Relaxed structures from a DFT study of Be on In's site at the P core of the 90° Shockley partial in InP (F-43m)

They can include metastable forms and reference structures, such as a clean host or a free molecule. Learned potentials proposed many of the starting structures, and made any amorphous part.

The defect in the dipole's cell (BeIn287P288, charge -1), relaxed in r2SCAN:
576
Lattice="20.4103 -20.5032 0.021 22.9027 20.5032 -0.0398 0 0 16.707" pbc="T T T"
P 11.418 -10.673 0.023
In 21.1 -9.816 0.005
P 21.156 -7.256 0.006
P 28.307 -7.252 0.009
In 8.952 -6.367 0.016
In 23.57 -6.387 0.011
P 37.684 -3.932 -0.005
P 8.853 -3.812 0.014
P 23.761 -3.831 0.016
In 3.96 -2.98 0.005
In 18.946 -2.987 -0.002
P 19.368 -0.451 -0.009
In 1.103 0.427 0.002
In 8.184 0.407 0.034
P 36.872 2.933 -0.005
P 22.074 2.99 -0.011
In 17.377 3.902 -0.006
In 24.493 3.86 -0.011
P 31.882 6.347 0.041
P 17.44 6.446 0.003
P 24.6 6.418 -0.006
In 34.302 7.244 -0.005
In 19.831 7.282 -0.005
In 27.025 7.254 0.002
P 12.64 9.801 -0.012
P 19.839 9.834 0.002
P 27.055 9.819 -0.005
In 15.036 10.63 0.031
In 22.235 10.692 -0.01
In 29.473 10.68 0.008
P 29.441 13.245 -0.015
P 22.18 13.251 -0.016
In 17.382 14.024 -0.005
In 24.585 14.102 -0.022
In 19.628 17.492 -0.034
In 30.682 -6.333 0.058
In 26.203 -2.983 0.067
P 3.529 -0.442 0.066
In 31.858 3.762 0.124
P 14.999 13.176 0.086
P 30.635 -3.774 0.248
In 14.547 0.597 0.195
In 33.076 -3.103 0.327
P 33.915 -0.637 0.902
In 12.057 0.598 1.461
P 35.989 -0.634 1.739
P 12.759 -3.718 1.928
In 12.677 -6.297 2.03
P 30.029 -0.793 2.02
In 25.398 0.436 1.99
In 40.841 0.448 2.04
P 11.424 3.041 2.012
In 6.754 3.9 2.031
In 13.785 3.948 2.046
In 9.064 7.29 2.029
In 23.217 17.509 2.049
P 22.836 20.057 2.046
P 17.624 -17.505 2.089
In 20.035 -16.643 2.094
P 19.92 -14.087 2.092
P 27.082 -14.057 2.066
In 15.023 -13.273 2.098
In 22.328 -13.226 2.09
P 15.038 -10.691 2.093
P 22.307 -10.667 2.088
P 29.447 -10.675 2.076
In 31.851 -9.875 2.089
In 10.216 -9.766 2.116
In 17.466 -9.824 2.094
In 24.709 -9.784 2.088
P 17.525 -7.257 2.099
P 31.831 -7.344 2.094
P 10.234 -7.178 2.102
P 24.777 -7.227 2.086
In 19.955 -6.402 2.092
In 27.176 -6.308 2.086
P 5.22 -3.817 2.106
P 20.118 -3.842 2.097
P 27.535 -3.77 2.075
Be 29.651 -3.067 2.083
In 36.499 -3.147 2.095
In 22.551 -2.974 2.08
In 7.645 -2.914 2.141
In 15.289 -2.926 2.059
P 15.908 -0.438 2.117
P 22.951 -0.428 2.058
In 4.781 0.431 2.13
In 18.284 0.425 2.108
P 4.391 2.978 2.07
P 18.507 2.984 2.083
P 25.711 2.988 2.063
In 35.516 3.697 2.079
In 28.172 3.803 2.078
In 20.901 3.853 2.083
P 35.501 6.302 2.068
P 21.005 6.411 2.086
P 28.246 6.377 2.084
P 13.836 6.482 2.081
In 30.677 7.23 2.133
In 16.243 7.266 2.093
In 23.406 7.277 2.085
P 16.241 9.81 2.115
P 23.436 9.838 2.082
P 30.707 9.815 2.096
In 18.631 10.663 2.093
In 25.848 10.692 2.082
P 18.58 13.215 2.094
P 25.811 13.256 2.071
In 20.965 14.085 2.076
In 28.227 14.125 2.077
P 20.83 16.642 2.057
In 34.212 -6.537 2.22
P 33.011 2.827 2.245
P 7.235 -0.376 2.252
P 34.161 -4.004 2.408
In 32.26 0.338 2.62
P 30.524 -3.947 3.922
P 12.32 -0.417 3.854
In 28.854 0.339 3.976
In 37.067 0.42 3.985
P 23.752 -3.841 4.147
In 26.191 -3.01 4.081
In 11.649 -2.883 4.088
P 26.448 -0.449 4.128
P 39.555 -0.437 4.055
P 14.921 2.977 4.12
P 36.842 2.967 4.145
P 7.874 3.106 4.141
In 39.281 3.836 4.128
In 10.265 3.943 4.111
P 10.254 6.484 4.119
P 24.433 16.647 4.142
In 19.626 17.525 4.133
P 21.228 -17.517 4.18
In 23.628 -16.656 4.182
P 16.276 -14.105 4.179
P 23.51 -14.101 4.178
In 18.698 -13.245 4.177
In 25.904 -13.239 4.17
P 11.422 -10.685 4.194
P 18.684 -10.684 4.176
P 25.862 -10.688 4.173
In 13.835 -9.769 4.171
In 21.1 -9.825 4.173
In 28.257 -9.843 4.164
P 21.158 -7.267 4.171
P 28.26 -7.308 4.166
P 13.866 -7.183 4.151
In 30.644 -6.461 4.152
In 16.319 -6.363 4.182
In 23.567 -6.392 4.16
In 9.032 -6.238 4.194
P 37.693 -3.903 4.2
P 16.443 -3.8 4.19
P 9.067 -3.631 4.199
In 3.934 -2.991 4.184
In 18.916 -2.966 4.178
P 3.535 -0.448 4.174
P 19.367 -0.432 4.235
In 1.13 0.434 4.15
In 14.717 0.404 4.194
In 21.8 0.434 4.176
P 29.362 2.887 4.169
P 22.089 2.988 4.166
In 17.312 3.832 4.163
In 24.509 3.851 4.154
P 31.879 6.331 4.24
P 17.406 6.391 4.18
P 24.617 6.417 4.166
In 19.802 7.249 4.173
In 34.305 7.227 4.162
In 12.649 7.3 4.169
In 27.039 7.27 4.167
P 12.635 9.838 4.172
P 19.825 9.806 4.177
P 27.082 9.842 4.165
In 15.044 10.619 4.211
In 22.221 10.676 4.171
In 29.503 10.728 4.175
P 22.171 13.234 4.164
P 29.51 13.311 4.159
In 17.383 14.045 4.187
In 24.574 14.09 4.158
In 31.841 3.743 4.318
P 15.019 13.156 4.263
In 32.832 -3.15 4.446
In 8.359 0.588 4.381
P 32.236 -0.641 5.131
In 10.845 0.59 5.652
P 30.164 -0.641 5.954
In 29.596 -3.152 6.133
P 36.112 -0.5 6.136
In 40.81 0.431 6.145
P 27.196 -3.897 6.247
P 20.138 -3.846 6.248
In 22.575 -2.981 6.236
In 25.373 0.449 6.239
P 11.43 3.04 6.175
In 28.143 3.82 6.228
In 13.819 3.864 6.223
P 13.83 6.421 6.239
In 9.066 7.288 6.218
P 25.802 13.238 6.244
In 20.965 14.093 6.248
In 28.216 14.102 6.241
P 20.825 16.652 6.226
In 23.214 17.521 6.228
P 22.843 20.072 6.192
P 17.596 -17.518 6.26
In 20.015 -16.662 6.266
P 19.902 -14.104 6.269
P 27.082 -14.061 6.272
In 15.071 -13.222 6.267
In 22.312 -13.249 6.267
P 15.057 -10.655 6.255
P 22.28 -10.691 6.266
P 29.446 -10.67 6.256
In 10.218 -9.77 6.28
In 17.485 -9.811 6.262
In 24.68 -9.824 6.257
In 31.839 -9.833 6.271
P 17.541 -7.252 6.255
P 24.711 -7.273 6.26
P 31.818 -7.29 6.262
P 10.234 -7.182 6.278
In 19.969 -6.4 6.257
In 27.116 -6.445 6.255
In 12.676 -6.299 6.263
P 5.199 -3.847 6.264
P 12.748 -3.715 6.269
In 36.465 -3.053 6.258
In 7.612 -2.921 6.265
In 15.258 -2.91 6.301
P 6.99 -0.434 6.315
P 22.963 -0.438 6.261
In 4.621 0.425 6.297
In 18.126 0.432 6.308
P 4.381 2.983 6.257
P 18.485 2.979 6.256
P 25.694 2.997 6.253
In 20.893 3.838 6.25
In 35.63 3.839 6.277
In 6.756 3.892 6.256
P 21 6.401 6.26
P 28.239 6.39 6.257
P 35.557 6.402 6.253
In 16.227 7.248 6.271
In 23.404 7.264 6.252
In 30.665 7.253 6.302
P 16.236 9.797 6.298
P 23.433 9.825 6.257
P 30.703 9.831 6.269
In 18.629 10.649 6.266
In 25.846 10.676 6.253
P 18.587 13.201 6.265
In 34.219 -6.519 6.362
P 34.142 -3.977 6.449
P 15.662 -0.372 6.417
P 33.214 2.937 6.428
In 33.826 0.455 6.815
P 10.574 -0.435 8.029
In 29.139 0.419 8.187
In 37.349 0.401 8.167
In 25.894 -13.198 8.346
P 25.872 -10.651 8.349
In 28.277 -9.812 8.345
P 13.901 -7.228 8.327
In 16.344 -6.393 8.348
P 30.757 -3.853 8.324
P 37.664 -3.927 8.34
P 16.501 -3.839 8.343
P 23.71 -3.837 8.347
In 18.953 -2.988 8.344
In 26.123 -2.965 8.333
In 11.275 -2.902 8.261
P 19.371 -0.452 8.345
P 39.737 -0.455 8.279
P 26.649 -0.434 8.262
In 21.777 0.436 8.328
P 36.874 2.936 8.346
P 7.932 2.984 8.322
P 22.077 2.987 8.343
P 29.394 2.965 8.313
P 15 3.113 8.336
In 10.292 3.9 8.274
In 17.378 3.902 8.35
In 24.496 3.859 8.339
In 39.287 3.851 8.324
P 10.251 6.447 8.299
P 24.603 6.416 8.347
In 34.307 7.25 8.346
In 12.648 7.27 8.321
In 27.028 7.25 8.349
P 12.631 9.815 8.326
P 27.057 9.816 8.346
In 22.234 10.692 8.345
P 29.442 13.243 8.338
P 22.178 13.25 8.339
In 17.377 14.028 8.346
In 24.584 14.1 8.333
P 24.448 16.658 8.316
In 19.614 17.49 8.317
P 21.215 -17.523 8.356
In 23.613 -16.658 8.361
P 16.279 -14.092 8.361
P 23.51 -14.099 8.356
In 18.701 -13.237 8.36
P 11.42 -10.668 8.375
P 18.678 -10.676 8.357
In 13.847 -9.798 8.351
In 21.094 -9.821 8.355
P 21.144 -7.261 8.355
P 28.302 -7.262 8.352
In 8.953 -6.367 8.369
In 23.556 -6.397 8.351
In 30.7 -6.417 8.367
P 8.854 -3.812 8.368
In 3.958 -2.98 8.36
P 3.528 -0.442 8.419
In 1.102 0.425 8.355
In 8.184 0.408 8.387
P 17.439 6.446 8.359
P 31.885 6.356 8.392
In 19.831 7.283 8.35
P 19.838 9.834 8.358
In 15.031 10.634 8.382
In 29.475 10.679 8.36
P 14.992 13.181 8.436
In 14.548 0.598 8.55
In 31.866 3.774 8.464
In 33.162 -3.095 8.626
P 33.923 -0.621 9.251
In 12.057 0.6 9.815
P 35.996 -0.631 10.093
P 12.764 -3.717 10.281
In 25.4 0.439 10.346
P 17.62 -17.508 10.442
In 20.031 -16.649 10.447
P 19.912 -14.095 10.446
P 27.08 -14.059 10.419
In 22.319 -13.24 10.444
P 15.039 -10.686 10.447
P 22.287 -10.684 10.441
P 29.444 -10.676 10.43
In 31.852 -9.885 10.441
In 17.467 -9.822 10.448
In 24.687 -9.819 10.442
P 24.724 -7.265 10.44
P 31.831 -7.348 10.447
In 19.953 -6.404 10.446
In 27.126 -6.421 10.439
In 12.679 -6.295 10.383
P 27.23 -3.864 10.431
In 22.541 -2.97 10.434
In 29.629 -3.049 10.45
In 15.296 -2.926 10.412
P 30.05 -0.504 10.366
P 22.955 -0.428 10.413
In 40.838 0.445 10.392
P 4.389 2.976 10.423
P 11.424 3.044 10.365
P 18.51 2.982 10.436
P 25.714 2.989 10.417
In 35.538 3.718 10.434
In 28.171 3.812 10.43
In 6.754 3.898 10.384
In 20.905 3.851 10.437
In 13.783 3.956 10.399
P 35.508 6.317 10.422
P 21.007 6.409 10.439
P 28.247 6.383 10.437
P 13.831 6.492 10.433
In 9.063 7.287 10.382
In 16.239 7.27 10.446
In 23.409 7.276 10.438
P 23.437 9.837 10.436
P 30.709 9.818 10.45
In 18.626 10.666 10.446
In 25.851 10.688 10.436
P 18.573 13.219 10.447
P 25.812 13.252 10.425
In 20.96 14.086 10.429
In 28.228 14.124 10.43
P 20.817 16.642 10.41
In 23.209 17.507 10.402
P 22.833 20.055 10.399
In 15.029 -13.266 10.451
In 10.218 -9.763 10.469
P 17.524 -7.256 10.453
P 10.236 -7.176 10.456
P 5.22 -3.818 10.459
P 20.113 -3.844 10.45
In 36.494 -3.146 10.454
In 7.645 -2.915 10.494
P 15.91 -0.437 10.47
In 4.78 0.43 10.484
In 18.286 0.423 10.461
In 30.679 7.234 10.486
P 16.235 9.816 10.468
In 34.214 -6.537 10.575
P 7.234 -0.376 10.605
P 33.032 2.88 10.604
P 34.144 -3.999 10.756
In 32.35 0.407 11.009
P 12.32 -0.416 12.207
In 37.071 0.422 12.344
In 11.651 -2.882 12.441
P 39.554 -0.439 12.409
In 28.842 0.407 12.414
P 21.225 -17.52 12.534
In 23.626 -16.66 12.537
P 16.275 -14.105 12.533
P 23.506 -14.106 12.533
In 18.697 -13.247 12.533
In 25.901 -13.247 12.526
P 11.424 -10.68 12.549
P 18.68 -10.687 12.531
P 25.854 -10.697 12.529
In 28.251 -9.864 12.525
In 13.838 -9.766 12.526
In 21.095 -9.829 12.531
P 21.147 -7.271 12.529
P 28.249 -7.326 12.532
P 13.868 -7.181 12.506
In 16.321 -6.363 12.538
In 23.555 -6.401 12.529
In 9.033 -6.237 12.547
P 16.448 -3.799 12.546
P 23.702 -3.846 12.524
In 3.933 -2.992 12.537
In 18.923 -2.967 12.539
In 26.112 -2.989 12.529
P 3.533 -0.449 12.528
P 26.45 -0.441 12.487
In 1.128 0.431 12.504
In 14.717 0.405 12.545
In 21.803 0.432 12.534
P 29.361 2.934 12.543
P 14.921 2.98 12.47
P 22.093 2.986 12.52
P 36.845 2.968 12.503
P 7.874 3.106 12.495
In 17.312 3.833 12.515
In 39.283 3.836 12.484
In 10.265 3.944 12.465
In 24.513 3.851 12.512
P 17.405 6.392 12.531
P 24.619 6.416 12.52
P 10.253 6.486 12.473
In 19.802 7.25 12.525
In 34.309 7.234 12.519
In 12.646 7.307 12.525
In 27.043 7.265 12.528
P 12.626 9.848 12.537
P 19.824 9.807 12.528
P 27.083 9.839 12.521
In 22.22 10.675 12.523
In 29.504 10.728 12.529
P 22.17 13.234 12.515
P 29.511 13.311 12.512
In 17.379 14.047 12.543
In 24.573 14.089 12.509
P 24.431 16.645 12.492
In 19.613 17.522 12.49
In 30.66 -6.577 12.552
P 30.617 -4.056 12.563
P 37.674 -3.901 12.567
P 9.068 -3.63 12.552
P 19.37 -0.433 12.59
P 31.881 6.346 12.598
In 15.039 10.623 12.567
P 15.011 13.161 12.623
In 8.358 0.588 12.734
In 31.85 3.763 12.691
In 32.913 -3.132 12.847
P 32.251 -0.641 13.484
In 10.845 0.59 14.004
P 30.183 -0.638 14.328
P 36.113 -0.503 14.491
In 40.81 0.43 14.5
P 11.43 3.039 14.528
P 22.843 20.071 14.547
P 17.596 -17.519 14.616
In 20.015 -16.661 14.62
P 19.902 -14.103 14.624
P 27.082 -14.062 14.629
In 15.071 -13.223 14.623
In 22.312 -13.248 14.622
P 15.057 -10.655 14.611
P 22.281 -10.69 14.622
P 29.446 -10.672 14.618
In 10.218 -9.77 14.636
In 17.485 -9.811 14.619
In 24.681 -9.821 14.615
P 17.541 -7.252 14.612
P 24.715 -7.271 14.62
P 10.234 -7.181 14.632
In 19.969 -6.4 14.62
In 27.119 -6.437 14.628
In 12.676 -6.299 14.618
P 27.204 -3.888 14.629
P 5.199 -3.847 14.615
P 20.138 -3.846 14.617
P 12.748 -3.715 14.623
In 36.461 -3.054 14.644
In 22.575 -2.981 14.634
In 7.612 -2.921 14.617
P 22.963 -0.438 14.62
In 25.374 0.45 14.613
P 4.381 2.983 14.611
P 18.485 2.979 14.608
P 25.694 2.998 14.611
In 20.892 3.839 14.602
In 28.143 3.818 14.622
In 35.629 3.838 14.634
In 6.755 3.891 14.611
In 13.819 3.864 14.575
P 13.83 6.421 14.591
P 20.999 6.401 14.611
P 28.239 6.388 14.625
P 35.556 6.401 14.609
In 16.227 7.248 14.622
In 9.065 7.286 14.576
In 23.404 7.264 14.606
P 16.236 9.797 14.649
P 23.432 9.826 14.608
P 30.703 9.833 14.625
In 18.629 10.648 14.618
In 25.846 10.676 14.606
P 18.587 13.2 14.617
P 25.802 13.238 14.596
In 20.965 14.092 14.601
In 28.216 14.103 14.594
P 20.825 16.652 14.576
In 23.214 17.52 14.578
In 31.841 -9.841 14.655
P 31.817 -7.299 14.686
In 34.216 -6.518 14.728
In 29.613 -3.139 14.702
In 15.258 -2.91 14.654
P 6.989 -0.434 14.668
In 4.621 0.424 14.651
In 18.125 0.432 14.661
In 30.664 7.256 14.664
P 15.661 -0.372 14.769
P 33.214 2.933 14.791
P 34.138 -3.978 14.874
In 33.83 0.45 15.187
P 10.574 -0.435 16.382
In 37.348 0.398 16.525
In 11.273 -2.903 16.613
P 39.738 -0.454 16.635
P 26.653 -0.437 16.619
In 29.165 0.354 16.641
In 10.292 3.897 16.628
P 21.216 -17.521 16.71
In 23.614 -16.655 16.715
P 16.28 -14.092 16.715
P 23.512 -14.095 16.711
In 18.702 -13.235 16.715
In 25.896 -13.193 16.701
P 18.682 -10.674 16.712
P 25.877 -10.645 16.704
In 13.845 -9.801 16.706
In 28.279 -9.798 16.704
P 13.899 -7.23 16.682
In 16.342 -6.394 16.704
P 16.496 -3.84 16.699
In 21.774 0.439 16.685
P 29.399 2.919 16.688
P 7.932 2.983 16.676
P 15 3.111 16.687
In 39.285 3.851 16.679
P 10.252 6.444 16.655
In 12.651 7.26 16.679
P 24.45 16.659 16.667
